Relaxed structures from a DFT study of cyclo[CH2CH2CH2CH2CH2CH2] adsorbed on Si-terminated C54-TiSi2(111)

They can include metastable forms and reference structures, such as a clean host or a free molecule. Learned potentials proposed many of the starting structures, and made any amorphous part.

A slab (C6H12Si48Ti24), relaxed in rev-vdW-DF2 with the first 30 atoms held:
90
Lattice="11.8869 0 0 -3.2621 11.4608 0 0 0 25" pbc="T T F"
Si 0.07 2.651 6
Si 6.014 2.651 6
Si 2.945 6.471 6
Si 8.889 6.471 6
Si -0.123 10.292 6
Si 5.82 10.292 6
Si 3.042 1.896 6.934
Si 8.986 1.896 6.934
Si -0.026 5.716 6.934
Si 5.917 5.716 6.934
Si 2.849 9.536 6.934
Si 8.792 9.536 6.934
Ti 5.072 0.384 7.256
Ti 11.016 0.384 7.256
Ti 2.004 4.204 7.256
Ti 7.947 4.204 7.256
Ti -1.065 8.024 7.256
Ti 4.879 8.024 7.256
Ti -0.968 3.448 8.19
Ti 4.975 3.448 8.19
Ti 1.907 7.269 8.19
Ti 7.85 7.269 8.19
Ti -1.162 11.089 8.19
Ti 4.782 11.089 8.19
Si 1.062 1.936 8.512
Si 7.005 1.936 8.512
Si 3.937 5.757 8.512
Si 9.88 5.757 8.512
Si 0.868 9.577 8.512
Si 6.812 9.577 8.512
Si 3.997 1.21 9.459
Si 9.94 1.212 9.458
Si 0.93 5.031 9.458
Si 6.871 5.032 9.458
Si -2.14 8.851 9.459
Si 3.804 8.851 9.458
Si 2.921 3.453 9.736
Si 8.862 3.454 9.73
Si -0.149 7.273 9.736
Si 5.795 7.274 9.736
Si 2.726 11.092 9.735
Si 8.67 11.094 9.737
Si -0.047 2.704 10.535
Si 5.893 2.702 10.537
Si 2.826 6.523 10.539
Si 8.768 6.523 10.54
Si -0.243 10.343 10.54
Si 5.7 10.343 10.534
Ti 1.992 1.185 11.13
Ti 7.934 1.183 11.127
Ti -1.076 5.005 11.128
Ti 4.867 5.004 11.128
Ti 1.799 8.824 11.128
Ti 7.742 8.825 11.13
Ti 4.924 0.45 11.899
Ti 10.87 0.45 11.903
Ti 1.859 4.273 11.898
Ti 7.799 4.27 11.897
Ti -1.212 8.09 11.901
Ti 4.731 8.089 11.9
Si 9.756 2.752 12.239
Si 3.805 2.752 12.266
Si 0.738 6.573 12.263
Si 6.682 6.571 12.265
Si -2.329 10.391 12.262
Si 3.612 10.392 12.263
Si 0.2 2.615 12.893
Si 6.141 2.608 12.896
Si 3.074 6.428 12.9
Si 9.018 6.425 12.899
Si 0.006 10.248 12.9
Si 5.948 10.241 12.89
H 7.89 0.915 14.896
H 10.5 0.873 15.008
H 9.188 3.18 14.976
C 7.883 0.925 16.003
C 10.407 0.904 16.113
H 6.99 2.909 16.082
C 9.155 3.106 16.082
H 5.867 10.605 16.126
H -0.573 2.88 16.213
H 6.962 0.405 16.313
C 9.12 0.179 16.513
H 11.291 0.377 16.511
C 7.87 2.379 16.486
H 9.15 4.143 16.458
C 10.404 2.366 16.57
H 9.071 0.1 17.615
H 7.77 2.397 17.588
H 10.438 2.401 17.675

A slab (C6H12Si48Ti24), relaxed in rev-vdW-DF2 with the first 30 atoms held:
90
Lattice="11.8869 0 0 -3.2621 11.4608 0 0 0 25" pbc="T T F"
Si 0.07 2.651 6
Si 6.014 2.651 6
Si 2.945 6.471 6
Si 8.889 6.471 6
Si -0.123 10.292 6
Si 5.82 10.292 6
Si 3.042 1.896 6.934
Si 8.986 1.896 6.934
Si -0.026 5.716 6.934
Si 5.917 5.716 6.934
Si 2.849 9.536 6.934
Si 8.792 9.536 6.934
Ti 5.072 0.384 7.256
Ti 11.016 0.384 7.256
Ti 2.004 4.204 7.256
Ti 7.947 4.204 7.256
Ti -1.065 8.024 7.256
Ti 4.879 8.024 7.256
Ti -0.968 3.448 8.19
Ti 4.975 3.448 8.19
Ti 1.907 7.269 8.19
Ti 7.85 7.269 8.19
Ti -1.162 11.089 8.19
Ti 4.782 11.089 8.19
Si 1.062 1.936 8.512
Si 7.005 1.936 8.512
Si 3.937 5.757 8.512
Si 9.88 5.757 8.512
Si 0.868 9.577 8.512
Si 6.812 9.577 8.512
Si 3.997 1.21 9.458
Si 9.941 1.211 9.459
Si 0.928 5.032 9.457
Si 6.873 5.032 9.458
Si -2.142 8.853 9.459
Si 3.804 8.852 9.458
Si 2.92 3.452 9.735
Si 8.864 3.451 9.734
Si -0.151 7.274 9.732
Si 5.795 7.274 9.736
Si 2.728 11.093 9.735
Si 8.67 11.094 9.738
Si -0.049 2.702 10.54
Si 5.895 2.702 10.54
Si 2.829 6.527 10.537
Si 8.768 6.525 10.53
Si -0.245 10.343 10.533
Si 5.702 10.343 10.54
Ti 1.992 1.185 11.13
Ti 7.936 1.184 11.127
Ti -1.079 5.005 11.129
Ti 4.867 5.003 11.125
Ti 1.798 8.828 11.127
Ti 7.742 8.824 11.132
Ti 4.93 0.454 11.897
Ti 10.866 0.451 11.902
Ti 1.86 4.268 11.899
Ti 7.797 4.267 11.898
Ti -1.21 8.092 11.905
Ti 4.729 8.091 11.9
Si 0.751 6.572 12.226
Si 3.809 2.751 12.263
Si 9.749 2.752 12.264
Si 6.675 6.571 12.266
Si -2.334 10.394 12.272
Si 3.612 10.392 12.268
Si 0.197 2.614 12.902
Si 6.144 2.607 12.901
Si 3.083 6.415 12.896
Si 9.009 6.417 12.882
Si 5.948 10.247 12.9
Si 0.001 10.269 12.888
H 0.208 5.796 14.904
H -1.152 8.04 14.874
H 1.458 8.129 14.898
C 0.202 5.869 16.009
C -1.121 8.023 15.985
C 1.403 8.099 16.004
H 9.919 6.021 16.056
H 2.357 6.146 16.092
H 0.086 9.83 16.067
H -2.046 8.521 16.322
H 0.23 4.833 16.385
C -1.09 6.565 16.448
H 2.287 8.646 16.372
C 1.444 6.64 16.466
C 0.114 8.795 16.451
H -1.169 6.532 17.551
H 1.503 6.611 17.57
H 0.102 8.872 17.554

A slab (C6H12Si48Ti24), relaxed in rev-vdW-DF2 with the first 30 atoms held:
90
Lattice="11.8869 0 0 -3.2621 11.4608 0 0 0 25" pbc="T T F"
Si 0.07 2.651 6
Si 6.014 2.651 6
Si 2.945 6.471 6
Si 8.889 6.471 6
Si -0.123 10.292 6
Si 5.82 10.292 6
Si 3.042 1.896 6.934
Si 8.986 1.896 6.934
Si -0.026 5.716 6.934
Si 5.917 5.716 6.934
Si 2.849 9.536 6.934
Si 8.792 9.536 6.934
Ti 5.072 0.384 7.256
Ti 11.016 0.384 7.256
Ti 2.004 4.204 7.256
Ti 7.947 4.204 7.256
Ti -1.065 8.024 7.256
Ti 4.879 8.024 7.256
Ti -0.968 3.448 8.19
Ti 4.975 3.448 8.19
Ti 1.907 7.269 8.19
Ti 7.85 7.269 8.19
Ti -1.162 11.089 8.19
Ti 4.782 11.089 8.19
Si 1.062 1.936 8.512
Si 7.005 1.936 8.512
Si 3.937 5.757 8.512
Si 9.88 5.757 8.512
Si 0.868 9.577 8.512
Si 6.812 9.577 8.512
Si 3.994 1.213 9.459
Si 9.941 1.211 9.458
Si 0.929 5.031 9.459
Si 6.872 5.031 9.458
Si -2.139 8.852 9.458
Si 3.803 8.852 9.458
Si 2.92 3.454 9.738
Si 8.864 3.453 9.735
Si -0.149 7.272 9.734
Si 5.795 7.273 9.735
Si 2.724 11.095 9.733
Si 8.67 11.094 9.736
Si -0.049 2.702 10.54
Si 5.891 2.702 10.531
Si 2.825 6.522 10.54
Si 8.77 6.523 10.539
Si -0.244 10.345 10.53
Si 5.703 10.347 10.539
Ti 1.992 1.184 11.132
Ti 7.935 1.187 11.128
Ti -1.077 5.004 11.127
Ti 4.867 5.005 11.13
Ti 1.796 8.825 11.129
Ti 7.742 8.824 11.127
Ti 4.925 0.452 11.905
Ti 10.865 0.451 11.9
Ti 1.853 4.272 11.902
Ti 7.805 4.276 11.896
Ti -1.215 8.088 11.898
Ti 4.734 8.089 11.899
Si 3.622 10.392 12.232
Si 3.801 2.754 12.272
Si 9.748 2.752 12.268
Si 0.737 6.572 12.263
Si 6.683 6.572 12.263
Si -2.338 10.391 12.266
Si 0.197 2.607 12.9
Si 6.136 2.632 12.884
Si 3.071 6.435 12.902
Si 9.018 6.428 12.9
Si -0.003 10.238 12.882
Si 5.954 10.24 12.899
H 4.902 0.464 14.865
H 7.52 0.59 14.899
H 3.039 9.712 14.973
C 4.931 0.486 15.976
C 7.455 0.6 16.005
H 6.112 2.312 15.995
C 3.024 9.816 16.076
H 0.852 9.936 16.11
H 5.174 10.126 16.17
H 3.999 0.983 16.294
H 8.328 1.173 16.36
C 6.153 1.293 16.418
H 3.065 8.792 16.482
C 1.72 10.506 16.487
C 4.251 10.619 16.519
H 6.133 1.412 17.517
H 1.637 10.508 17.59
H 4.3 10.629 17.624

A slab (C6H12Si48Ti24), relaxed in rev-vdW-DF2 with the first 30 atoms held:
90
Lattice="11.8869 0 0 -3.2621 11.4608 0 0 0 25" pbc="T T F"
Si 0.07 2.651 6
Si 6.014 2.651 6
Si 2.945 6.471 6
Si 8.889 6.471 6
Si -0.123 10.292 6
Si 5.82 10.292 6
Si 3.042 1.896 6.934
Si 8.986 1.896 6.934
Si -0.026 5.716 6.934
Si 5.917 5.716 6.934
Si 2.849 9.536 6.934
Si 8.792 9.536 6.934
Ti 5.072 0.384 7.256
Ti 11.016 0.384 7.256
Ti 2.004 4.204 7.256
Ti 7.947 4.204 7.256
Ti -1.065 8.024 7.256
Ti 4.879 8.024 7.256
Ti -0.968 3.448 8.19
Ti 4.975 3.448 8.19
Ti 1.907 7.269 8.19
Ti 7.85 7.269 8.19
Ti -1.162 11.089 8.19
Ti 4.782 11.089 8.19
Si 1.062 1.936 8.512
Si 7.005 1.936 8.512
Si 3.937 5.757 8.512
Si 9.88 5.757 8.512
Si 0.868 9.577 8.512
Si 6.812 9.577 8.512
Si 3.997 1.21 9.459
Si 9.94 1.212 9.458
Si 0.93 5.031 9.458
Si 6.872 5.032 9.458
Si -2.14 8.851 9.459
Si 3.804 8.851 9.458
Si 2.921 3.453 9.736
Si 8.862 3.454 9.732
Si -0.148 7.273 9.736
Si 5.795 7.273 9.735
Si 2.726 11.093 9.736
Si 8.671 11.094 9.737
Si -0.047 2.704 10.536
Si 5.894 2.702 10.538
Si 2.827 6.523 10.539
Si 8.769 6.523 10.54
Si -0.243 10.343 10.54
Si 5.7 10.343 10.533
Ti 1.992 1.185 11.13
Ti 7.935 1.183 11.127
Ti -1.076 5.004 11.128
Ti 4.868 5.004 11.128
Ti 1.799 8.824 11.128
Ti 7.742 8.824 11.13
Ti 4.925 0.449 11.9
Ti 10.87 0.449 11.903
Ti 1.859 4.272 11.899
Ti 7.799 4.27 11.897
Ti -1.212 8.09 11.901
Ti 4.731 8.088 11.9
Si 9.755 2.752 12.244
Si 3.807 2.752 12.265
Si 0.739 6.572 12.263
Si 6.682 6.571 12.264
Si -2.329 10.39 12.263
Si 3.612 10.392 12.263
Si 0.2 2.614 12.893
Si 6.143 2.607 12.898
Si 3.074 6.427 12.9
Si 9.019 6.424 12.9
Si 0.006 10.248 12.9
Si 5.947 10.24 12.888
H 7.945 0.894 14.888
H 10.554 0.794 15.029
H 9.29 3.126 15.021
C 7.926 0.885 15.995
C 10.447 0.807 16.132
H 7.074 2.885 16.099
C 9.242 3.035 16.125
H 5.87 10.537 16.099
H 6.99 0.378 16.285
H -0.492 2.76 16.281
C 9.14 0.103 16.504
H 11.314 0.254 16.532
C 7.938 2.329 16.503
H 9.255 4.066 16.518
C 10.469 2.26 16.616
H 9.077 0.005 17.604
H 7.826 2.33 17.603
H 10.489 2.274 17.721

A slab (C6H12Si48Ti24), relaxed in rev-vdW-DF2 with the first 30 atoms held:
90
Lattice="11.8869 0 0 -3.2621 11.4608 0 0 0 25" pbc="T T F"
Si 0.07 2.651 6
Si 6.014 2.651 6
Si 2.945 6.471 6
Si 8.889 6.471 6
Si -0.123 10.292 6
Si 5.82 10.292 6
Si 3.042 1.896 6.934
Si 8.986 1.896 6.934
Si -0.026 5.716 6.934
Si 5.917 5.716 6.934
Si 2.849 9.536 6.934
Si 8.792 9.536 6.934
Ti 5.072 0.384 7.256
Ti 11.016 0.384 7.256
Ti 2.004 4.204 7.256
Ti 7.947 4.204 7.256
Ti -1.065 8.024 7.256
Ti 4.879 8.024 7.256
Ti -0.968 3.448 8.19
Ti 4.975 3.448 8.19
Ti 1.907 7.269 8.19
Ti 7.85 7.269 8.19
Ti -1.162 11.089 8.19
Ti 4.782 11.089 8.19
Si 1.062 1.936 8.512
Si 7.005 1.936 8.512
Si 3.937 5.757 8.512
Si 9.88 5.757 8.512
Si 0.868 9.577 8.512
Si 6.812 9.577 8.512
Si 3.997 1.211 9.458
Si 9.939 1.214 9.458
Si 0.929 5.031 9.458
Si 6.872 5.031 9.459
Si -2.141 8.852 9.458
Si 3.804 8.851 9.458
Si 2.921 3.453 9.735
Si 8.864 3.454 9.738
Si -0.149 7.273 9.736
Si 5.795 7.272 9.734
Si 2.726 11.094 9.737
Si 8.668 11.095 9.732
Si -0.051 2.703 10.535
Si 5.895 2.702 10.54
Si 2.826 6.522 10.54
Si 8.769 6.522 10.541
Si -0.24 10.346 10.539
Si 5.698 10.344 10.528
Ti 1.992 1.186 11.128
Ti 7.936 1.183 11.132
Ti -1.076 5.005 11.13
Ti 4.867 5.004 11.127
Ti 1.798 8.823 11.127
Ti 7.739 8.825 11.127
Ti 4.921 0.45 11.901
Ti 10.869 0.452 11.902
Ti 1.86 4.274 11.898
Ti 7.798 4.271 11.902
Ti -1.21 8.089 11.9
Ti 4.728 8.088 11.897
Si -2.322 10.391 12.23
Si 3.806 2.752 12.267
Si 9.747 2.754 12.27
Si 0.739 6.571 12.264
Si 6.68 6.573 12.265
Si 3.604 10.391 12.267
Si 0.197 2.621 12.891
Si 6.141 2.607 12.9
Si 3.074 6.428 12.9
Si 9.014 6.435 12.902
Si 0.01 10.239 12.9
Si 5.938 10.241 12.879
H 10.722 0.522 14.945
H 8.492 9.571 14.88
H 1.436 0.228 14.978
C 8.483 9.594 15.987
H 6.357 10.054 16.042
C 1.368 0.163 16.081
C 10.745 0.454 16.053
H -1.233 9.551 16.091
H 0.314 2.062 16.207
H 8.357 8.548 16.315
H 9.901 1.064 16.414
H 2.318 0.561 16.475
C -2.069 10.155 16.484
C 7.302 10.449 16.455
C 0.189 1.02 16.551
H -2.026 10.073 17.585
H 7.213 10.382 17.555
H 0.179 1.056 17.656
